Relaxed structures: P-3m1 Ho2O2Se(01-11) on P-3m1 SrMg2Sb2(10-11)

3 cells of Ho2O2Se(01-11) on 2 of SrMg2Sb2(10-11), with [1-101] along [2-1-1-3]; the film is strained by +0.5% and −2.9% in the plane and +1.0% along its normal. The learned potential PET-MAD placed the film on the substrate, for up to three pairs of terminations. DFT then relaxed up to 6 Å on each side of the interface, with the rest of the substrate held and the rest of the film rigid, and the same atoms of each slab alone.

The interface (42 Ho, 28 Mg, 42 O, 28 Sb, 21 Se and 14 Sr atoms), relaxed in r2SCAN+rVV10:
175
Lattice="2.3568 8.8251 0 -9.4272 0 0 0 0 60.48" pbc="T T F"
Mg -4.714 2.51 7.885
Mg 0 2.51 7.885
Sb -7.07 3.942 8.244
Sb -2.357 3.942 8.244
Sr -4.714 6.354 8.603
Sr 0 6.354 8.603
Sb -7.071 8.712 8.761
Sb -2.357 8.712 8.761
Mg -7.07 1.259 9.647
Mg -2.356 1.259 9.647
Mg -7.068 4.345 11.096
Mg -2.354 4.345 11.096
Sb -4.714 5.801 11.889
Sb 0 5.801 11.889
Sr -7.071 8.229 12.154
Sr -2.357 8.229 12.154
Sb -7.07 1.799 12.443
Sb -2.357 1.799 12.443
Mg -4.714 3.223 13.235
Mg 0 3.223 13.235
Mg -4.714 6.258 14.721
Mg 0 6.258 14.721
Sb -7.07 7.683 15.513
Sb -2.357 7.683 15.513
Sr -7.07 1.272 15.787
Sr -2.357 1.272 15.787
Sb -4.714 3.687 16.062
Sb 0 3.687 16.062
Mg -7.07 5.111 16.854
Mg -2.357 5.111 16.854
Mg -7.07 8.147 18.34
Mg -2.357 8.147 18.34
Sb -7.07 0.746 19.132
Sb -2.357 0.746 19.132
Sr -4.714 3.161 19.407
Sr 0 3.161 19.407
Sb -7.07 5.575 19.681
Sb -2.357 5.575 19.681
Mg -4.714 7 20.473
Mg 0 7 20.473
Mg -7.07 1.21 21.959
Mg -2.357 1.21 21.959
Sb -4.714 2.634 22.751
Sb 0 2.634 22.751
Sr -7.07 5.049 23.026
Sr -2.357 5.049 23.026
Sb -4.714 7.463 23.301
Sb 0 7.463 23.301
Mg -4.714 0.063 24.092
Mg 0 0.063 24.092
Mg -4.714 3.098 25.578
Mg 0 3.098 25.578
Sb -7.07 4.522 26.37
Sb -2.357 4.522 26.37
Sr -0.01 6.929 26.643
Sr -4.705 6.918 26.69
Sb 0.002 0.51 26.914
Sb -4.715 0.515 26.956
Mg -7.071 1.958 27.683
Mg -2.356 1.955 27.704
Mg -7.061 4.981 29.191
Mg -2.39 4.994 29.182
Sb 0 6.428 29.992
Sb -4.728 6.33 30.227
Sr 2.303 8.743 30.177
Sr -2.344 8.588 30.361
Sb -7.134 2.341 30.504
Sb -2.332 2.377 30.538
Mg -4.741 3.655 31.124
Mg -0.031 3.886 31.061
O -2.43 7.514 32.921
O -0.087 4.327 32.988
O -7.131 1.432 33.522
Ho -0.512 6.479 33.542
Se -6.953 6.363 33.647
Se -2.18 0.415 33.749
Se -4.609 3.42 33.748
Ho -7.586 3.491 33.782
Ho -3.987 6.234 33.818
Ho -5.206 0.602 33.896
Ho -1.683 3.191 33.975
Ho -8.716 0.253 34.267
O -2.101 5.311 34.622
O 0.191 2.38 34.844
O -4.369 8.098 34.869
O -0.106 6.721 35.856
O -4.783 0.857 36.022
O -7.178 3.811 35.965
Ho -7.587 5.869 36.648
Ho -5.236 2.93 36.717
Ho -0.478 8.776 36.668
Se -2.3 2.76 36.806
Se -4.645 5.678 36.796
Ho -1.7 5.543 36.863
Se -6.974 8.641 36.907
Ho 0.647 2.632 36.987
Ho -4.018 8.443 37.014
O -6.828 1.722 37.709
O 0.234 4.698 37.689
O -2.071 7.574 37.695
O -2.481 0.209 38.918
O -4.838 3.151 38.918
O -7.195 6.093 38.918
Ho -2.888 2.27 39.677
Ho -5.245 5.212 39.677
Ho 1.826 8.154 39.677
Se 0.041 2.118 39.794
Se -2.316 5.059 39.794
Se -4.673 8.001 39.794
Ho -6.456 1.964 39.91
Ho 0.614 4.905 39.91
Ho -1.742 7.847 39.91
O -4.508 1.084 40.67
O -6.865 4.026 40.67
O 0.205 6.967 40.67
O -2.531 2.525 41.899
O -4.888 5.467 41.899
O 2.182 8.409 41.899
Ho -0.581 1.644 42.658
Ho -2.938 4.586 42.658
Ho -5.295 7.528 42.658
Se -7.08 1.492 42.775
Se -0.009 4.434 42.775
Se -2.366 7.375 42.775
Ho -4.149 1.338 42.89
Ho -6.506 4.279 42.89
Ho 0.564 7.221 42.89
O -2.202 0.458 43.651
O -4.559 3.4 43.651
O -6.916 6.341 43.651
O -0.225 1.899 44.879
O -2.582 4.841 44.879
O -4.938 7.783 44.879
Ho -7.702 1.018 45.638
Ho -0.632 3.96 45.638
Ho -2.988 6.902 45.638
Se -4.773 0.866 45.756
Se -7.13 3.808 45.756
Se -0.06 6.749 45.756
Ho -1.843 0.712 45.871
Ho -4.2 3.654 45.871
Ho -6.556 6.595 45.871
O -2.252 2.774 46.632
O -4.609 5.715 46.632
O -6.966 8.657 46.632
O -7.344 1.25 47.88
O -0.274 4.192 47.88
O -2.631 7.134 47.88
Ho -5.392 0.384 48.606
Ho -7.749 3.325 48.606
Ho -0.678 6.267 48.606
Se -2.438 0.233 48.73
Se -4.795 3.175 48.73
Se -7.152 6.117 48.73
Ho -8.939 0.061 48.922
Ho -1.869 3.003 48.922
Ho -4.226 5.944 48.922
O 0.081 2.125 49.687
O -2.275 5.066 49.687
O -4.632 8.008 49.687
O -4.964 0.664 50.766
O -7.321 3.606 50.766
O -0.25 6.548 50.766
Ho -5.4 2.722 51.518
Ho -7.757 5.663 51.518
Ho -0.686 8.605 51.518
Ho 0.545 2.417 51.895
Ho -1.812 5.359 51.895
Ho -4.169 8.301 51.895
Se -2.499 2.529 52.046
Se -4.856 5.471 52.046
Se 2.215 8.412 52.046
O -6.922 1.549 52.513
O 0.149 4.491 52.513
O -2.208 7.433 52.513

The strained slab of P-3m1 Ho2O2Se(01-11) alone (42 Ho, 42 O and 21 Se atoms), relaxed in r2SCAN+rVV10:
105
Lattice="2.3568 8.8251 0 -9.4272 0 0 0 0 33.6" pbc="T T F"
O -7.222 1.437 7.168
O -0.152 4.378 7.168
O -2.508 7.32 7.168
Se -2.23 0.449 7.62
Se -4.587 3.39 7.619
Se -6.944 6.332 7.619
Ho -5.281 0.557 7.763
Ho -7.638 3.498 7.763
Ho -0.567 6.44 7.763
Ho -8.751 0.262 8.131
Ho -1.68 3.204 8.131
Ho -4.037 6.146 8.131
O 0.236 2.316 8.87
O -2.12 5.258 8.87
O -4.477 8.2 8.87
O -4.816 0.855 9.945
O -7.173 3.797 9.945
O -0.102 6.739 9.945
Ho -5.224 2.918 10.68
Ho -7.58 5.86 10.681
Ho -0.51 8.802 10.68
Se -2.293 2.749 10.879
Se -4.65 5.69 10.879
Se -7.007 8.632 10.879
Ho 0.668 2.602 11.005
Ho -1.689 5.544 11.005
Ho -4.046 8.486 11.005
O -6.811 1.732 11.72
O 0.259 4.673 11.72
O -2.098 7.615 11.72
O -2.484 0.212 12.944
O -4.841 3.154 12.944
O -7.197 6.096 12.944
Ho -2.891 2.273 13.703
Ho -5.247 5.215 13.703
Ho 1.823 8.156 13.703
Se 0.038 2.12 13.821
Se -2.318 5.062 13.821
Se -4.675 8.004 13.821
Ho -6.459 1.966 13.936
Ho 0.612 4.908 13.936
Ho -1.745 7.85 13.936
O -4.511 1.087 14.697
O -6.868 4.028 14.697
O 0.202 6.97 14.697
O -2.534 2.528 15.925
O -4.891 5.47 15.925
O 2.18 8.411 15.925
Ho -0.584 1.647 16.684
Ho -2.941 4.589 16.684
Ho -5.298 7.53 16.684
Se -7.082 1.495 16.801
Se -0.012 4.436 16.801
Se -2.369 7.378 16.801
Ho -4.152 1.341 16.917
Ho -6.509 4.282 16.917
Ho 0.562 7.224 16.917
O -2.205 0.461 17.677
O -4.561 3.402 17.677
O -6.918 6.344 17.677
O -0.227 1.902 18.906
O -2.584 4.844 18.906
O -4.941 7.785 18.906
Ho -7.705 1.021 19.664
Ho -0.634 3.963 19.664
Ho -2.991 6.904 19.664
Se -4.776 0.869 19.782
Se -7.133 3.81 19.782
Se -0.062 6.752 19.782
Ho -1.845 0.715 19.897
Ho -4.202 3.656 19.897
Ho -6.559 6.598 19.897
O -2.255 2.776 20.658
O -4.612 5.718 20.658
O -6.969 8.66 20.658
O -7.347 1.253 21.906
O -0.277 4.195 21.906
O -2.634 7.136 21.906
Ho -5.395 0.386 22.632
Ho -7.752 3.328 22.632
Ho -0.681 6.27 22.632
Se -2.441 0.236 22.756
Se -4.798 3.178 22.756
Se -7.154 6.119 22.756
Ho -8.942 0.064 22.948
Ho -1.872 3.005 22.948
Ho -4.228 5.947 22.948
O 0.079 2.127 23.713
O -2.278 5.069 23.713
O -4.635 8.011 23.713
O -4.967 0.667 24.792
O -7.324 3.609 24.792
O -0.253 6.55 24.792
Ho -5.402 2.724 25.545
Ho -7.759 5.666 25.545
Ho -0.689 8.608 25.545
Ho 0.542 2.42 25.921
Ho -1.815 5.362 25.921
Ho -4.172 8.304 25.921
Se -2.502 2.532 26.072
Se -4.859 5.473 26.072
Se 2.212 8.415 26.072
O -6.924 1.552 26.539
O 0.146 4.494 26.539
O -2.211 7.435 26.539
